Relaxed structures from a DFT study of interstitial O in SiC (P63mc); 4H polytype, on the C site with 4 Si at 1.88 to 1.90 Å

They can include metastable forms, forms that only their symmetry keeps from distorting, and reference structures, such as a clean host or a free molecule. Many lattices were held, and may come from another functional. Learned potentials proposed many of the starting structures, and made any amorphous part.

A supercell with the defect (80 C, 1 O and 80 Si atoms), relaxed in r2SCAN:
161
Lattice="-6.1558 10.6622 0 7.6948 -2.6655 -10.0772 -12.3116 -5.3311 0" pbc="T T T"
Si 4.599 -2.671 -10.074
Si 0.009 -0.008 -10.072
Si 3.074 -0.009 -10.075
Si -1.531 2.657 -10.076
Si -0.007 5.328 -10.073
Si -0.051 -5.385 -9.957
Si -3.025 5.28 -9.957
Si 1.541 -2.649 -9.95
C -6.158 -5.336 -8.196
C -3.079 -5.336 -8.192
C -7.695 -2.666 -8.205
C -4.61 -2.669 -8.206
C -1.528 -2.667 -8.191
C 4.61 -2.667 -8.181
C -9.239 0.003 -8.201
C -6.153 0.008 -8.207
C -3.069 0.003 -8.2
C 0.003 0.005 -8.178
C 3.076 0.002 -8.185
C -10.777 2.665 -8.188
C -7.706 2.671 -8.202
C -4.608 2.675 -8.201
C -1.537 2.667 -8.183
C 1.535 2.669 -8.192
C -0.002 5.33 -8.181
C 1.54 -2.616 -8.079
C -6.181 5.311 -8.097
C -3.053 5.314 -8.097
Si -4.621 -6.219 -7.56
Si -6.155 -3.557 -7.584
Si -3.067 -3.559 -7.577
Si -7.7 -0.886 -7.592
Si -4.608 -0.887 -7.591
Si -1.535 -0.888 -7.557
Si 4.613 -0.887 -7.556
Si -9.236 1.776 -7.563
Si -6.157 1.8 -7.597
Si -3.077 1.777 -7.56
Si -0.002 1.778 -7.554
Si 3.073 1.777 -7.577
Si 1.54 4.444 -7.56
Si -0.003 7.108 -7.553
Si 0.001 -3.546 -7.519
Si 1.539 -0.859 -7.507
Si -7.716 4.432 -7.52
Si -4.616 4.435 -7.519
Si -1.522 4.432 -7.513
Si -3.077 7.117 -7.516
C -7.698 -6.217 -5.66
C -9.249 -3.559 -5.691
C -6.155 -3.557 -5.696
C -3.062 -3.562 -5.689
C -10.77 -0.887 -5.664
C -7.698 -0.884 -5.71
C -4.611 -0.884 -5.709
C -1.54 -0.887 -5.66
C -12.312 1.778 -5.658
C -9.233 1.777 -5.667
C -6.157 1.828 -5.728
C -3.08 1.78 -5.663
C -0.003 1.78 -5.657
C -10.775 4.444 -5.664
C 1.537 -0.869 -5.624
C -7.71 4.441 -5.638
C -4.614 4.447 -5.635
C -1.528 4.438 -5.631
C -6.159 7.112 -5.633
C -3.074 7.113 -5.63
Si -6.155 0.06 -5.171
Si -7.716 -2.676 -5.114
Si -4.595 -2.676 -5.113
Si -9.233 -5.323 -5.03
Si -6.156 -5.329 -5.045
Si -1.541 -2.662 -5.031
Si -12.303 0.001 -5.028
Si -9.227 -0.001 -5.048
Si -3.082 0 -5.046
Si -0.005 0.008 -5.024
Si -13.847 2.67 -5.028
Si -10.771 2.665 -5.039
Si -7.696 2.668 -5.039
Si -4.618 2.67 -5.039
Si -1.539 2.663 -5.026
Si 1.538 2.668 -5.042
Si -9.239 5.332 -5.033
Si -6.161 5.331 -5.023
Si -3.072 5.333 -5.02
Si -4.617 8.006 -5.021
C -6.154 0.087 -3.352
C -10.764 -2.666 -3.152
C -7.708 -2.682 -3.235
C -4.604 -2.68 -3.23
C -9.22 -0.005 -3.153
C -3.089 -0.004 -3.15
C -10.767 2.664 -3.15
C -12.31 5.333 -3.151
C -9.229 -5.324 -3.143
C -12.303 0 -3.143
C -0.009 0.002 -3.141
C -13.846 2.669 -3.143
C -7.692 2.667 -3.15
C -4.618 2.666 -3.149
C -1.54 2.66 -3.141
C -9.239 5.337 -3.146
C -6.158 5.332 -3.139
C -3.075 5.331 -3.137
C -7.707 7.999 -3.143
C -4.62 8.001 -3.137
Si -6.156 -1.729 -2.947
Si -10.776 -4.442 -2.52
Si -7.687 -4.434 -2.526
Si -12.307 -1.781 -2.52
Si -9.214 -1.781 -2.527
Si -3.098 -1.778 -2.521
Si -13.845 0.889 -2.517
Si -10.759 0.885 -2.519
Si -7.668 0.882 -2.539
Si -4.64 0.88 -2.539
Si -1.549 0.883 -2.512
Si -15.388 3.557 -2.517
Si -12.305 3.554 -2.519
Si -9.227 3.555 -2.52
Si -6.155 3.554 -2.515
Si -3.08 3.55 -2.516
Si -10.777 6.229 -2.526
Si -7.698 6.222 -2.515
Si -4.617 6.22 -2.514
Si -6.164 8.886 -2.514
O -6.167 -1.238 -1.43
C -10.78 -4.447 -0.629
C -12.308 -1.784 -0.627
C -9.211 -1.792 -0.622
C -13.845 0.886 -0.627
C -10.759 0.882 -0.626
C -7.669 0.878 -0.617
C -4.638 0.875 -0.616
C -1.55 0.879 -0.62
C -9.223 3.548 -0.625
C -3.08 3.546 -0.624
C -15.392 3.551 -0.627
C -12.304 3.554 -0.628
C -6.153 3.553 -0.621
C -13.854 6.217 -0.624
C -10.761 6.218 -0.624
C -7.694 6.219 -0.621
C -4.617 6.218 -0.624
C -9.256 8.874 -0.617
C -6.164 8.883 -0.622
C -6.156 -1.836 -0.148
Si -10.769 -2.673 -0.004
Si -12.304 -0.005 -0.012
Si -9.212 -0.005 -0.005
Si -0.008 -0.003 0.001
Si -13.847 2.665 -0.012
Si -10.762 2.663 -0.007
Si -1.541 2.657 -0.005
Si -15.4 5.327 -0.01
Si -12.305 5.333 -0.008
Si -6.156 5.33 -0.002
Si -3.077 5.326 -0.011
Si -4.622 7.995 -0.007
